Relaxed structures from a DFT study of the reaction Cl* + H* → HCl(g) (recombinative desorption; both atoms leave one Si atom) with both atoms from the first of two neighbouring top atoms that aren't dimerised (SiH-Cl and SiH-H) on otherwise H-covered Si(001)-2×1, strained by −3.0% in its plane

They can include metastable forms and reference structures, such as a clean host or a free molecule. Learned potentials proposed many of the starting structures, and made any amorphous part.

A slab (ClH49Si112), relaxed in r2SCAN+rVV10 with the first 64 atoms held:
162
Lattice="14.9135 0 0 0 14.9135 0 0 0 25" pbc="T T F"
H 1.864 0.753 6
H 5.593 0.753 6
H 9.321 0.753 6
H 13.049 0.753 6
H 1.864 2.975 6
H 5.593 2.975 6
H 9.321 2.975 6
H 13.049 2.975 6
H 1.864 4.482 6
H 5.593 4.482 6
H 9.321 4.482 6
H 13.049 4.482 6
H 1.864 6.704 6
H 5.593 6.704 6
H 9.321 6.704 6
H 13.049 6.704 6
H 1.864 8.21 6
H 5.593 8.21 6
H 9.321 8.21 6
H 13.049 8.21 6
H 1.864 10.432 6
H 5.593 10.432 6
H 9.321 10.432 6
H 13.049 10.432 6
H 1.864 11.938 6
H 5.593 11.938 6
H 9.321 11.938 6
H 13.049 11.938 6
H 1.864 14.16 6
H 5.593 14.16 6
H 9.321 14.16 6
H 13.049 14.16 6
Si 1.864 1.864 6.993
Si 5.593 1.864 6.993
Si 9.321 1.864 6.993
Si 13.049 1.864 6.993
Si 1.864 5.593 6.993
Si 5.593 5.593 6.993
Si 9.321 5.593 6.993
Si 13.049 5.593 6.993
Si 1.864 9.321 6.993
Si 5.593 9.321 6.993
Si 9.321 9.321 6.993
Si 13.049 9.321 6.993
Si 1.864 13.049 6.993
Si 5.593 13.049 6.993
Si 9.321 13.049 6.993
Si 13.049 13.049 6.993
Si 0 1.864 8.38
Si 3.728 1.864 8.38
Si 7.457 1.864 8.38
Si 11.185 1.864 8.38
Si 0 5.593 8.38
Si 3.728 5.593 8.38
Si 7.457 5.593 8.38
Si 11.185 5.593 8.38
Si 0 9.321 8.38
Si 3.728 9.321 8.38
Si 7.457 9.321 8.38
Si 11.185 9.321 8.38
Si 0 13.049 8.38
Si 3.728 13.049 8.38
Si 7.457 13.049 8.38
Si 11.185 13.049 8.38
Si 3.764 0 9.769
Si 7.424 0 9.769
Si 11.218 0 9.767
Si 14.882 0 9.768
Si 3.754 3.725 9.759
Si 7.439 3.732 9.776
Si 11.2 3.732 9.776
Si 14.889 3.724 9.758
Si 3.761 7.457 9.769
Si 7.418 7.456 9.768
Si 11.222 7.457 9.767
Si 14.884 7.457 9.766
Si 3.755 11.189 9.76
Si 7.44 11.181 9.776
Si 11.201 11.182 9.775
Si 14.889 11.19 9.758
Si 1.866 0 11.081
Si 9.321 0 11.081
Si 1.864 3.727 11.08
Si 9.319 3.764 11.13
Si 1.865 7.457 11.08
Si 9.32 7.456 11.072
Si 9.32 11.149 11.13
Si 1.863 11.188 11.079
Si 5.595 0 11.236
Si 13.05 0 11.229
Si 5.586 3.711 11.207
Si 13.055 3.71 11.202
Si 5.591 7.455 11.236
Si 13.054 7.456 11.227
Si 5.587 11.202 11.207
Si 13.056 11.206 11.201
Si 1.865 1.864 12.432
Si 9.321 1.867 12.439
Si 1.861 5.591 12.431
Si 1.861 9.324 12.43
Si 1.866 13.05 12.434
Si 9.324 13.046 12.438
Si 9.325 5.655 12.496
Si 9.323 9.258 12.496
Si 13.05 1.864 12.649
Si 5.581 5.561 12.627
Si 13.061 5.561 12.614
Si 5.58 9.35 12.626
Si 13.063 9.353 12.61
Si 13.051 13.05 12.649
Si 5.593 1.866 12.657
Si 5.595 13.047 12.656
Si 0.089 1.864 13.935
Si 3.637 1.866 13.939
Si 7.55 1.867 13.945
Si 11.096 1.865 13.94
Si 0.08 5.587 13.926
Si 3.635 5.59 13.931
Si 11.146 5.584 13.94
Si 0.08 9.329 13.924
Si 3.636 9.323 13.931
Si 11.146 9.329 13.936
Si 0.092 13.049 13.936
Si 3.639 13.046 13.94
Si 7.552 13.044 13.944
Si 11.098 13.047 13.939
Si 7.511 5.572 13.952
Si 7.51 9.341 13.953
Si 0.666 0.001 15.201
Si 3.062 0 15.202
Si 10.522 0 15.205
Si 0.661 3.731 15.199
Si 3.057 3.731 15.203
Si 8.133 3.723 15.227
Si 10.531 3.729 15.211
Si 0.652 7.458 15.179
Si 3.036 7.457 15.185
Si 0.664 11.184 15.2
Si 3.059 11.181 15.202
Si 8.135 11.189 15.227
Si 10.532 11.181 15.21
Si 8.127 14.912 15.207
Si 7.108 7.456 15.251
Si 11.337 7.458 15.293
H 5.638 7.454 15.47
H 12.699 7.457 15.897
H 10.354 7.46 16.401
H 0.087 0 16.577
H 3.639 0.002 16.578
H 11.102 0.003 16.579
H 0.08 3.732 16.573
H 3.639 3.734 16.577
H 7.556 3.712 16.602
H 11.11 3.719 16.586
H 0.109 7.459 16.567
H 3.565 7.457 16.579
H 0.08 11.182 16.573
H 3.638 11.181 16.577
H 7.557 11.203 16.601
H 11.112 11.186 16.584
H 7.548 14.911 16.582
Cl 7.85 7.454 17.188

A slab (H48Si112), relaxed in r2SCAN+rVV10 with the first 64 atoms held:
160
Lattice="14.9135 0 0 0 14.9135 0 0 0 25" pbc="T T F"
H 1.864 0.753 6
H 5.593 0.753 6
H 9.321 0.753 6
H 13.049 0.753 6
H 1.864 2.975 6
H 5.593 2.975 6
H 9.321 2.975 6
H 13.049 2.975 6
H 1.864 4.482 6
H 5.593 4.482 6
H 9.321 4.482 6
H 13.049 4.482 6
H 1.864 6.704 6
H 5.593 6.704 6
H 9.321 6.704 6
H 13.049 6.704 6
H 1.864 8.21 6
H 5.593 8.21 6
H 9.321 8.21 6
H 13.049 8.21 6
H 1.864 10.432 6
H 5.593 10.432 6
H 9.321 10.432 6
H 13.049 10.432 6
H 1.864 11.938 6
H 5.593 11.938 6
H 9.321 11.938 6
H 13.049 11.938 6
H 1.864 14.16 6
H 5.593 14.16 6
H 9.321 14.16 6
H 13.049 14.16 6
Si 1.864 1.864 6.993
Si 5.593 1.864 6.993
Si 9.321 1.864 6.993
Si 13.049 1.864 6.993
Si 1.864 5.593 6.993
Si 5.593 5.593 6.993
Si 9.321 5.593 6.993
Si 13.049 5.593 6.993
Si 1.864 9.321 6.993
Si 5.593 9.321 6.993
Si 9.321 9.321 6.993
Si 13.049 9.321 6.993
Si 1.864 13.049 6.993
Si 5.593 13.049 6.993
Si 9.321 13.049 6.993
Si 13.049 13.049 6.993
Si 0 1.864 8.38
Si 3.728 1.864 8.38
Si 7.457 1.864 8.38
Si 11.185 1.864 8.38
Si 0 5.593 8.38
Si 3.728 5.593 8.38
Si 7.457 5.593 8.38
Si 11.185 5.593 8.38
Si 0 9.321 8.38
Si 3.728 9.321 8.38
Si 7.457 9.321 8.38
Si 11.185 9.321 8.38
Si 0 13.049 8.38
Si 3.728 13.049 8.38
Si 7.457 13.049 8.38
Si 11.185 13.049 8.38
Si 3.759 0 9.767
Si 7.423 0 9.767
Si 11.215 0 9.768
Si 14.88 0 9.769
Si 3.762 3.729 9.768
Si 7.427 3.729 9.769
Si 11.21 3.73 9.77
Si 14.885 3.728 9.766
Si 3.762 7.457 9.767
Si 7.42 7.457 9.766
Si 11.222 7.457 9.762
Si 14.885 7.457 9.768
Si 3.762 11.185 9.768
Si 7.427 11.185 9.769
Si 11.21 11.184 9.771
Si 14.885 11.186 9.766
Si 1.863 0 11.082
Si 9.319 0 11.081
Si 1.866 3.728 11.081
Si 9.317 3.739 11.096
Si 1.866 7.457 11.082
Si 9.326 7.457 11.067
Si 1.866 11.186 11.081
Si 9.317 11.174 11.096
Si 5.591 0 11.228
Si 13.047 0 11.232
Si 5.594 3.729 11.23
Si 13.05 3.72 11.221
Si 5.591 7.457 11.233
Si 13.049 7.457 11.227
Si 5.594 11.184 11.23
Si 13.05 11.194 11.221
Si 1.863 1.864 12.436
Si 9.315 1.865 12.436
Si 1.867 5.592 12.435
Si 9.299 5.618 12.443
Si 1.867 9.322 12.435
Si 9.298 9.296 12.443
Si 1.864 13.05 12.436
Si 9.316 13.048 12.436
Si 13.059 5.585 12.639
Si 13.059 9.329 12.639
Si 5.592 1.864 12.651
Si 13.046 1.864 12.657
Si 5.607 5.591 12.655
Si 5.607 9.322 12.655
Si 13.046 13.05 12.657
Si 5.592 13.05 12.651
Si 0.089 1.864 13.94
Si 3.639 1.864 13.938
Si 7.543 1.87 13.941
Si 11.089 1.862 13.941
Si 0.092 5.59 13.938
Si 3.645 5.592 13.935
Si 11.094 5.551 13.916
Si 0.092 9.324 13.938
Si 3.645 9.322 13.935
Si 11.094 9.363 13.916
Si 0.089 13.049 13.94
Si 3.639 13.049 13.938
Si 7.543 13.043 13.94
Si 11.089 13.051 13.941
Si 7.547 5.667 13.97
Si 7.547 9.246 13.97
Si 0.667 0 15.204
Si 3.062 0 15.203
Si 8.115 0 15.203
Si 10.51 0 15.207
Si 0.67 3.727 15.205
Si 3.065 3.73 15.203
Si 10.493 3.717 15.212
Si 8.098 3.754 15.19
Si 0.668 7.457 15.199
Si 3.066 7.457 15.199
Si 10.8 7.457 15.184
Si 0.67 11.186 15.204
Si 3.065 11.184 15.203
Si 8.097 11.159 15.19
Si 10.493 11.197 15.213
Si 7.578 7.457 15.511
H 9.278 7.458 15.776
H 11.472 7.458 16.516
H 0.087 -0.001 16.579
H 3.64 0 16.579
H 7.539 -0.001 16.58
H 11.093 0.001 16.581
H 0.089 3.731 16.579
H 3.643 3.73 16.578
H 7.534 3.737 16.572
H 11.087 3.737 16.581
H 0.088 7.456 16.574
H 3.641 7.457 16.576
H 0.089 11.182 16.579
H 3.643 11.184 16.578
H 7.534 11.176 16.572
H 11.087 11.177 16.581
